Relaxed structures: C2/m TaSb2(001) on Cmc21 Bi2SiO5(100)

3 cells of TaSb2(001) on 2 of Bi2SiO5(100), with [1-30] along [01-1]; the film is strained by +3.7% and −0.7% in the plane and −1.0% along its normal. The learned potential PET-MAD placed the film on the substrate, for up to three pairs of terminations. DFT then relaxed up to 6 Å on each side of the interface, with the rest of the substrate held and the rest of the film rigid, and the same atoms of each slab alone.

The interface (24 Bi, 60 O, 24 Sb, 12 Si and 12 Ta atoms), relaxed in r2SCAN+rVV10:
132
Lattice="5.3101 5.467 0 -5.3101 5.467 0 0 0 50.4" pbc="T T F"
O -3.634 4.925 6.94
O 1.677 4.925 6.94
O -0.978 6.012 6.94
O 4.332 6.012 6.94
Bi -0.081 4.471 7.927
Bi -2.734 6.464 7.928
Bi 2.576 6.464 7.928
Bi -0.081 9.938 7.927
O 0.497 0.622 9.364
O -2.156 4.852 9.367
O 3.154 4.851 9.367
O 0.497 6.089 9.364
O -1.17 2.574 10.271
O 1.484 2.9 10.271
O -1.17 8.041 10.271
O 1.484 8.367 10.271
Si 0.269 1.761 10.482
Si -2.386 3.71 10.483
Si 2.924 3.71 10.483
Si 0.269 7.228 10.482
O 0.339 1.185 11.989
O -2.316 4.289 11.986
O 2.995 4.289 11.986
O 0.339 6.652 11.989
Bi 0.021 4.256 13.001
Bi -2.634 6.678 13.001
Bi 2.676 6.678 13.001
Bi 0.021 9.723 13.001
O 1.451 2.681 14.296
O -1.204 2.786 14.296
O -3.86 5.415 14.284
O 1.451 5.415 14.284
O -1.204 5.519 14.284
O 4.106 5.519 14.284
O 1.451 8.148 14.296
O -1.204 8.253 14.296
Bi 0.021 1.523 15.579
Bi -2.634 3.944 15.579
Bi 2.676 3.944 15.579
Bi 0.021 6.99 15.579
O 0.392 3.684 16.684
O -2.263 7.25 16.684
O 3.047 7.25 16.684
O 0.392 9.151 16.684
Si 0.284 4.488 18.074
O -1.133 5.337 18.074
O 4.177 5.337 18.074
O -3.788 5.597 18.074
O 1.522 5.597 18.074
Si -2.372 6.446 18.074
Si 2.939 6.446 18.074
Si 0.284 9.955 18.074
O 0.392 3.684 19.463
O -2.263 7.25 19.463
O 3.047 7.25 19.463
O 0.392 9.151 19.463
Bi 0.021 1.523 20.569
Bi -2.634 3.944 20.569
Bi 2.676 3.944 20.569
Bi 0.021 6.99 20.569
O 1.451 2.681 21.851
O -1.204 2.786 21.851
O -3.86 5.415 21.863
O 1.451 5.415 21.863
O -1.204 5.519 21.863
O 4.106 5.519 21.863
O 1.451 8.148 21.851
O -1.204 8.253 21.851
Bi 0.021 4.256 23.146
Bi -2.634 6.678 23.146
Bi 2.676 6.678 23.146
Bi 0.021 9.723 23.146
O 0.419 1.089 24.029
O 2.907 4.49 24.18
O 0.279 6.498 24.274
O -2.229 4.386 24.392
Si 0.328 1.675 25.525
Si 2.842 3.799 25.632
O -1.162 2.301 25.681
O 1.493 2.84 25.727
Si -2.315 3.487 25.732
Si 0.197 7.292 25.672
O -1.144 8.271 25.686
O 1.533 8.214 25.789
O -4.675 5.971 26.597
O 2.892 4.805 26.9
O -0.031 6.411 27.018
O -2.051 4.187 27.153
Bi -2.351 6.238 27.708
Bi 4.788 4.95 28.169
Bi 1.043 5.426 28.716
Bi -1.011 2.451 29.094
O -3.639 5.163 29.265
O -2.429 8.059 29.301
O -1.187 5.662 29.474
O 3.28 5.034 30.121
Ta -2.515 4.987 30.787
Ta 2.836 3.295 30.943
Ta 2.667 6.659 31.156
Sb 0.595 1.388 31.597
Sb 0.476 8.588 31.589
Sb 0.401 4.911 31.794
Sb -1.852 6.809 33.139
Sb -1.913 3.158 33.183
Sb 3.466 5.027 33.376
Ta 1.243 3.142 33.811
Ta -4.118 4.972 33.752
Ta 1.182 6.811 33.793
Sb 0.272 1.325 35.761
Sb 0.272 4.969 35.761
Sb 0.272 8.614 35.761
Sb 2.775 3.193 36.225
Sb -2.535 5.016 36.225
Sb 2.775 6.838 36.225
Ta 1.835 5.006 38.207
Ta -3.476 6.829 38.207
Ta 1.835 8.651 38.207
Sb -0.452 3.145 38.759
Sb -0.452 6.79 38.759
Sb -0.452 10.435 38.759
Sb 2.546 3.173 40.384
Sb -2.764 4.995 40.384
Sb 2.546 6.817 40.384
Ta 0.263 1.336 40.884
Ta 0.263 4.981 40.884
Ta 0.263 8.626 40.884
Sb -0.717 3.164 42.916
Sb 4.593 4.986 42.916
Sb -0.717 6.809 42.916
Sb 1.511 4.986 43.506
Sb -3.799 6.808 43.506
Sb 1.511 8.63 43.506

The strained slab of C2/m TaSb2(001) alone (24 Sb and 12 Ta atoms), relaxed in r2SCAN+rVV10:
36
Lattice="5.3101 5.467 0 -5.3101 5.467 0 0 0 25.6" pbc="T T F"
Sb 0.407 1.35 6.697
Sb 0.407 4.995 6.697
Sb 0.407 8.64 6.697
Ta 2.575 3.174 6.767
Ta -2.736 4.996 6.767
Ta 2.575 6.819 6.767
Sb -1.768 3.176 8.635
Sb 3.542 4.998 8.635
Sb -1.768 6.82 8.635
Ta 1.25 3.174 9.065
Ta -4.061 4.996 9.065
Ta 1.25 6.819 9.065
Sb 0.313 1.335 11.113
Sb 0.313 4.98 11.113
Sb 0.313 8.625 11.113
Sb 2.817 3.204 11.576
Sb -2.493 5.026 11.576
Sb 2.817 6.849 11.576
Ta 1.876 5.017 13.559
Ta -3.434 6.839 13.559
Ta 1.876 8.662 13.559
Sb -0.411 3.156 14.11
Sb -0.411 6.801 14.11
Sb -0.411 10.445 14.11
Sb 2.587 3.183 15.736
Sb -2.723 5.006 15.736
Sb 2.587 6.828 15.736
Ta 0.305 1.347 16.235
Ta 0.305 4.992 16.235
Ta 0.305 8.636 16.235
Sb -0.676 3.175 18.268
Sb 4.634 4.997 18.268
Sb -0.676 6.819 18.268
Sb 1.553 4.996 18.857
Sb -3.757 6.819 18.857
Sb 1.553 8.641 18.857
